Relaxed structures from a DFT study of an O vacancy holding one H in amorphous In-Ga-Zn oxide (In:Ga:Zn = 10:1:1)

They can include metastable forms and reference structures, such as a clean host or a free molecule. Learned potentials proposed many of the starting structures, and made any amorphous part.

A periodic cell (Ga6HIn60O104Zn6, charge +1), relaxed in HSE06:
177
Lattice="13.3636 0 0 0 13.3636 0 0 0 13.3636" pbc="T T T"
In 4.215 12.652 0.024
O 0.39 1.834 0.079
In 4.244 3.305 0.195
In 6.321 10.026 0.164
In 10.655 3.613 0.283
O 3.43 8.146 0.251
O 0.909 6.117 0.572
In 8.159 6.498 0.607
O 11.055 1.563 0.94
In 7.599 3.369 0.941
O 4.263 5.514 0.865
O 1.449 9.91 0.949
O 2.302 13.097 0.901
O 12.51 4.16 1.078
Zn 8.339 12.592 1.14
O 7.873 1.237 1.336
O 6.694 8.24 1.291
O 4.533 10.7 1.257
O 2.541 3.073 1.359
O 10.017 9.874 1.486
In 2.682 6.753 1.579
In 12.912 9.477 1.57
O 5.641 2.937 1.837
O 7.313 11.082 1.787
O 4.767 0.14 1.915
O 7.138 5.189 1.882
In 12.876 2.202 2.015
O 9.584 3.5 2.175
O 12.274 7.693 2.208
In 2.76 1.219 2.363
In 2.865 10.018 2.429
O 9.837 12.806 2.391
Zn 5.181 4.726 2.546
In 13.039 5.783 2.513
O 8.84 7.186 2.615
In 8.231 9.248 2.587
In 9.633 1.449 2.735
In 6.33 1.17 2.814
Zn 5.515 7.966 2.846
O 12.555 10.982 2.921
O 3.642 8.127 3.027
In 5.54 11.461 2.958
In 10.528 11.095 3.209
O 0.852 1.245 3.303
O 1.611 6.365 3.31
Zn 10.689 7.562 3.293
O 0.293 3.922 3.497
O 11.5 2.165 3.746
In 7.701 5.966 3.838
O 5.598 6.179 3.802
O 3.592 11.433 3.795
O 11.405 5.843 3.854
O 6.444 9.47 3.877
O 3.892 3.754 3.981
O 1.522 9.394 3.953
O 7.898 1.793 4.058
In 10.56 4.05 4.117
O 9.853 9.179 4.106
O 6.375 12.851 4.184
In 2.086 4.619 4.315
O 3.571 1.031 4.408
In 0.208 10.725 4.672
O 8.653 4.495 4.807
In 13.362 2.384 4.945
In 2.569 7.885 4.953
Ga 3.053 12.688 4.986
H 9.914 0.909 5.327
Ga 4.211 2.552 5.32
O 10.473 11.478 5.254
O 1.269 12.315 5.468
O 3.121 5.941 5.717
In 7.755 2.904 5.755
In 5.206 5.663 5.824
O 5.77 3.52 5.928
O 6.926 6.939 5.938
In 6.296 8.957 5.904
O 12.453 9.722 6.016
O 1.345 3.7 6.109
O 11.335 3.676 6.143
Ga 9.839 12.906 6.123
In 10.319 9.525 6.167
In 6.275 12.57 6.173
O 0.958 7.342 6.284
O 4.136 8.776 6.269
O 4.065 12.427 6.497
O 13.308 1.367 6.783
Ga 12.897 8.21 6.948
O 8.324 9.055 6.891
O 8.238 12.455 6.942
O 3.63 2.291 7.049
O 11.155 7.521 7.035
O 6.075 10.677 7.097
In 11.17 1.945 7.253
O 8.802 2.317 7.44
O 9.001 5.354 7.424
In 11.149 5.432 7.417
In 1.62 5.635 7.355
In 0.669 12.658 7.412
O 6.165 0.799 7.516
In 3.89 10.499 7.569
O 10.868 13.311 7.609
In 1.545 2.492 7.889
O 5.077 5.588 7.882
In 8.1 7.117 7.896
In 4.205 0.447 8.204
O 13.115 5.116 8.195
O 10.359 10.321 8.211
In 8.141 10.71 8.227
O 1.839 10.815 8.151
In 4.63 3.641 8.398
O 2.08 0.431 8.469
In 7.961 0.705 8.715
O 13.072 8.675 8.713
O 2.585 4.251 8.788
O 2.417 6.925 8.889
In 8.671 3.917 8.955
In 4.531 7.287 8.984
O 6.517 7.794 9.056
O 11.705 2.31 9.182
O 13.081 12.472 9.231
O 4.108 12.013 9.292
In 1.615 8.858 9.434
O 3.821 9.26 9.38
In 11.01 12.06 9.38
O 10.66 4.859 9.483
In 11.159 8.797 9.538
O 6.369 3.443 9.574
O 8.96 12.352 9.552
O 4.149 1.949 9.733
O 9.208 7.964 9.724
O 0.82 2.511 9.934
In 12.597 4.13 10.017
O 7.002 10.494 9.952
Zn 13.116 0.867 10.146
O 8.851 2.158 10.121
O 8.119 5.514 10.13
In 2.064 11.979 10.053
O 6.772 0.236 10.399
Ga 10.567 2.035 10.63
In 2.366 5.537 10.589
In 5.009 10.72 10.664
In 7.402 8.491 10.845
O 4.467 6.059 10.867
O 11.727 7.202 10.876
O 1.076 10.33 10.949
O 11.316 0.372 11.02
In 9.88 6.221 10.97
O 11.069 10.435 10.969
In 5.827 1.842 11.079
In 2.55 1.957 11.062
In 6.407 4.991 11.05
In 7.869 11.982 11.333
O 1.44 0.186 11.354
O 0.439 5.115 11.44
O 1.704 7.731 11.375
O 11.343 3.292 11.712
O 5.489 8.986 11.837
Zn 12.79 10.702 11.862
O 3.345 11.289 11.896
O 2.759 3.842 12.004
In 13.26 7.117 12.245
O 6.857 6.668 12.261
O 8.195 9.843 12.301
O 4.191 1.328 12.438
O 5.996 11.818 12.414
O 6.113 3.446 12.463
In 2.364 9.519 12.49
In 4.907 7.096 12.746
O 9.63 7.317 12.767
In 10.178 9.345 12.823
O 9.208 12.522 12.806
O 12.366 9.051 12.969
O 8.887 4.549 13.062
O 12.832 12.245 13.122
In 11.055 13.293 13.068
Ga 0.904 0.072 13.159
In 1.005 3.961 13.298

A periodic cell (Ga6HIn60O104Zn6, charge +1), relaxed in r2SCAN:
177
Lattice="13.3636 0 0 0 13.3636 0 0 0 13.3636" pbc="T T T"
In 4.257 12.64 0.024
In 4.216 3.374 0.138
In 6.384 9.983 0.122
O 0.481 1.858 0.162
O 3.401 8.134 0.229
In 10.622 3.66 0.263
O 0.89 6.15 0.571
In 8.13 6.427 0.614
O 11.086 1.62 0.887
O 4.296 5.526 0.867
O 1.457 9.991 0.91
In 7.585 3.324 1.009
O 2.376 13.186 0.964
O 12.469 4.212 1.065
O 4.569 10.57 1.193
Zn 8.211 12.635 1.151
O 6.701 8.152 1.251
O 2.516 3.268 1.39
O 10.069 9.726 1.44
In 2.678 6.73 1.574
In 12.97 9.414 1.603
O 7.874 1.215 1.78
O 5.574 2.888 1.761
O 7.447 10.97 1.758
O 5.212 13.099 1.847
O 7.077 5.136 1.929
In 12.834 2.277 2.022
O 10.07 12.721 1.993
O 9.544 3.432 2.185
O 12.281 7.659 2.306
In 2.488 1.418 2.368
In 2.906 10.001 2.377
Zn 5.141 4.692 2.572
In 13.032 5.75 2.566
In 8.284 9.107 2.562
In 9.835 1.329 2.665
O 8.839 7.041 2.668
Zn 5.526 7.878 2.822
In 6.076 1.202 2.875
O 12.553 10.994 2.885
In 5.645 11.278 2.907
O 3.657 8.109 3.011
In 10.518 11.026 3.077
O 1.631 6.341 3.335
O 0.682 1.223 3.362
O 0.349 3.899 3.445
Zn 10.687 7.456 3.37
O 11.459 2.157 3.784
O 5.535 6.154 3.837
O 6.483 9.372 3.83
O 3.732 11.322 3.837
O 11.344 5.728 3.923
In 7.644 5.87 3.931
O 1.486 9.386 3.85
O 3.973 3.669 3.976
O 9.909 9.103 4.07
O 3.535 0.972 4.157
In 10.374 3.973 4.192
O 6.928 12.4 4.22
In 2.173 4.576 4.314
H 7.803 11.976 4.291
In 0.247 10.774 4.617
O 8.332 4.062 4.673
O 6.083 1.518 4.907
In 2.554 7.899 4.908
Ga 3.074 12.684 4.868
In 13.275 2.499 5.001
O 9.831 11.514 5.002
Ga 4.405 2.426 5.278
O 1.317 12.341 5.416
O 3.091 5.974 5.725
In 5.171 5.818 5.921
O 6.99 6.95 5.895
In 6.312 9.011 5.898
In 7.437 2.756 6.016
O 12.364 9.911 5.975
Ga 9.687 13.051 5.961
O 11.378 3.663 6.123
O 1.291 3.791 6.099
In 10.228 9.596 6.108
O 0.92 7.458 6.248
In 6.238 12.801 6.175
O 5.63 3.756 6.267
O 4.162 8.785 6.258
O 4.095 12.56 6.415
O 13.336 1.408 6.813
O 3.573 2.22 6.94
Ga 12.855 8.358 6.874
O 8.282 9.101 6.875
O 11.138 7.607 6.977
O 6.071 10.802 7.035
O 8.183 12.649 7.01
In 11.163 1.923 7.258
O 9.034 5.36 7.3
In 1.583 5.706 7.323
O 10.956 13.227 7.305
In 11.176 5.494 7.355
In 0.654 12.706 7.367
O 8.853 2.303 7.469
In 3.908 10.572 7.521
O 6.167 1.013 7.597
In 1.562 2.532 7.868
In 8.097 7.107 7.892
O 5.084 5.727 7.99
O 1.837 10.868 8.081
In 4.176 0.521 8.207
O 13.097 5.159 8.19
O 10.315 10.383 8.158
In 8.095 10.799 8.177
In 4.66 3.69 8.289
O 2.058 0.442 8.523
O 13.044 8.8 8.644
O 2.589 4.286 8.724
In 7.95 0.764 8.792
In 8.71 3.942 8.932
O 2.387 6.984 8.853
In 4.519 7.399 9.036
O 6.519 7.943 8.97
O 11.636 2.253 9.21
O 4.12 12.059 9.244
O 13.06 12.521 9.208
In 11.024 12.087 9.323
O 10.651 4.894 9.44
In 1.59 8.912 9.386
O 3.794 9.352 9.38
O 6.403 3.459 9.521
In 11.145 8.855 9.486
O 9.005 12.425 9.556
O 4.128 2.041 9.718
O 9.217 7.998 9.692
O 0.786 2.536 9.93
O 7.015 10.558 9.936
In 12.571 4.118 9.996
O 8.091 5.613 9.998
In 2.056 12.031 10.025
Zn 13.092 0.881 10.197
O 8.822 2.213 10.202
O 6.701 0.218 10.396
In 2.361 5.573 10.544
In 5.015 10.78 10.65
Ga 10.538 1.994 10.715
O 11.712 7.282 10.844
In 7.407 8.53 10.789
O 4.456 6.106 10.876
In 9.879 6.249 10.923
O 1.066 10.374 10.918
In 6.398 5.02 10.979
O 11.08 10.466 10.969
O 11.325 0.355 11.111
In 5.819 1.885 11.054
In 2.529 1.975 11.055
O 1.699 7.762 11.329
In 7.885 12.009 11.323
O 1.412 0.208 11.386
O 0.414 5.148 11.41
O 11.335 3.337 11.697
O 5.495 8.991 11.789
Zn 12.801 10.729 11.875
O 3.336 11.345 11.881
O 2.735 3.879 11.977
O 6.891 6.675 12.215
In 13.26 7.138 12.216
O 8.261 9.843 12.269
O 6.101 3.487 12.435
O 6.019 11.791 12.406
O 4.182 1.344 12.454
In 2.375 9.534 12.452
In 4.939 7.112 12.762
O 9.675 7.211 12.797
In 10.239 9.24 12.771
O 9.011 12.867 12.796
O 12.416 9.041 12.974
O 8.804 4.491 13.06
Ga 0.925 0.073 13.201
O 12.859 12.238 13.171
In 10.999 13.18 13.193
In 0.97 4.024 13.272

A periodic cell (Ga6HIn60O104Zn6, charge +1), relaxed in HSE06:
177
Lattice="13.3636 0 0 0 13.3636 0 0 0 13.3636" pbc="T T T"
In 4.246 3.362 0.126
In 6.404 9.98 0.106
O 0.468 1.851 0.17
O 3.385 8.11 0.2
In 10.633 3.572 0.323
O 0.893 6.121 0.556
In 8.115 6.379 0.623
O 4.29 5.524 0.884
O 1.456 9.955 0.921
O 2.374 13.169 0.912
O 11.078 1.583 0.982
O 12.479 4.178 1.081
O 4.568 10.542 1.169
Zn 8.25 12.649 1.174
O 2.559 3.205 1.348
In 7.69 3.277 1.262
O 6.709 8.16 1.253
O 10.05 9.699 1.441
In 2.671 6.725 1.56
In 12.963 9.393 1.589
O 5.618 2.873 1.761
O 7.443 10.972 1.75
O 5.185 13.095 1.804
O 7.892 1.168 1.912
In 12.823 2.247 2.043
O 7.094 5.128 2.003
O 10.097 12.701 2.011
In 2.502 1.376 2.321
O 9.592 3.31 2.335
O 12.306 7.635 2.284
In 2.905 9.992 2.374
Zn 5.147 4.693 2.574
In 13.043 5.721 2.563
In 8.275 9.102 2.552
O 8.828 7.045 2.668
Zn 5.514 7.886 2.814
In 6.035 1.163 2.879
O 12.549 10.94 2.889
In 5.624 11.271 2.855
In 9.829 1.206 2.966
O 3.641 8.105 2.995
In 10.517 10.997 3.073
O 0.72 1.184 3.326
O 1.631 6.338 3.316
Zn 10.694 7.45 3.332
O 0.416 3.877 3.434
O 6.477 9.383 3.816
O 3.721 11.347 3.786
O 11.566 2.186 3.86
O 11.36 5.714 3.879
O 5.54 6.171 3.854
O 1.516 9.411 3.88
O 3.97 3.693 3.986
In 7.643 5.92 3.96
O 3.547 0.969 4.128
O 9.9 9.088 4.069
In 10.418 3.97 4.239
H 7.72 12.048 4.231
O 6.822 12.405 4.208
In 2.182 4.604 4.329
In 0.24 10.766 4.616
O 8.374 4.164 4.728
Ga 3.074 12.683 4.848
O 6.089 1.567 4.892
In 2.55 7.912 4.909
In 0.026 2.436 4.966
O 9.909 11.506 5.005
Ga 4.41 2.444 5.269
O 1.318 12.328 5.415
O 3.081 6.002 5.725
Ga 9.634 13.143 5.788
In 5.16 5.838 5.92
O 6.961 6.996 5.909
In 6.296 9.046 5.872
In 7.441 2.813 5.966
O 12.375 9.901 5.973
O 1.304 3.788 6.098
In 10.236 9.633 6.09
O 11.308 3.727 6.197
O 4.151 8.836 6.221
In 6.218 12.795 6.183
O 5.629 3.781 6.264
O 0.93 7.471 6.268
O 4.078 12.549 6.403
O 0.006 1.414 6.803
O 3.579 2.22 6.928
Ga 12.852 8.357 6.882
O 8.275 9.141 6.862
O 8.176 12.662 6.929
O 11.143 7.609 6.976
O 6.06 10.803 7.037
O 10.836 13.339 7.213
In 11.197 1.97 7.254
In 1.581 5.721 7.335
O 8.789 2.352 7.442
O 9.017 5.429 7.374
In 11.166 5.522 7.406
In 0.705 12.706 7.368
In 3.902 10.57 7.522
O 6.138 0.97 7.605
In 1.574 2.54 7.869
In 8.103 7.185 7.866
O 5.01 5.745 7.968
O 10.311 10.393 8.142
In 8.097 10.849 8.141
O 1.849 10.888 8.109
In 4.169 0.516 8.201
O 13.107 5.169 8.202
In 4.657 3.698 8.27
O 2.069 0.439 8.532
In 7.955 0.789 8.741
O 2.591 4.286 8.712
O 13.04 8.807 8.651
In 8.692 3.966 8.931
O 2.369 6.979 8.89
O 6.525 7.864 9.031
In 4.508 7.385 9.068
O 12.991 12.562 9.124
O 11.655 2.267 9.211
O 4.141 12.051 9.245
In 10.991 12.115 9.245
O 10.674 4.894 9.448
In 1.575 8.91 9.412
O 3.796 9.339 9.362
O 6.388 3.496 9.482
In 11.143 8.885 9.493
O 8.99 12.444 9.511
O 4.118 2.044 9.696
O 9.229 7.99 9.678
O 0.8 2.534 9.919
O 7.042 10.559 9.916
In 12.581 4.114 9.998
In 2.103 12.021 10.04
O 8.845 2.219 10.138
O 8.136 5.542 10.129
Zn 13.08 0.878 10.18
O 6.745 0.263 10.388
In 2.357 5.534 10.537
In 5.038 10.75 10.633
Ga 10.539 2.017 10.706
In 7.431 8.533 10.789
O 4.43 6.109 10.882
In 9.911 6.261 10.909
O 11.71 7.316 10.866
O 1.063 10.404 10.918
O 11.067 10.474 10.944
In 5.806 1.897 11.017
In 2.536 1.966 11.045
In 6.375 5.021 10.98
O 11.312 0.384 11.123
O 1.67 7.802 11.341
In 7.886 12.039 11.299
O 1.411 0.201 11.361
O 0.42 5.147 11.403
O 11.302 3.351 11.719
O 5.523 8.979 11.78
Zn 12.772 10.743 11.858
O 3.356 11.312 11.861
O 2.716 3.858 11.976
In 13.265 7.13 12.214
O 6.861 6.637 12.26
O 8.273 9.818 12.261
O 4.178 1.313 12.415
O 6.012 3.491 12.353
O 6.024 11.771 12.371
In 2.359 9.539 12.459
In 4.931 7.11 12.76
O 9.647 7.175 12.795
In 10.229 9.201 12.782
O 9.018 12.828 12.797
O 12.397 9.043 12.974
Ga 0.909 0.076 13.176
O 8.801 4.392 13.24
O 12.837 12.258 13.153
In 10.987 13.214 13.213
In 0.978 3.998 13.283
In 4.261 12.638 13.341
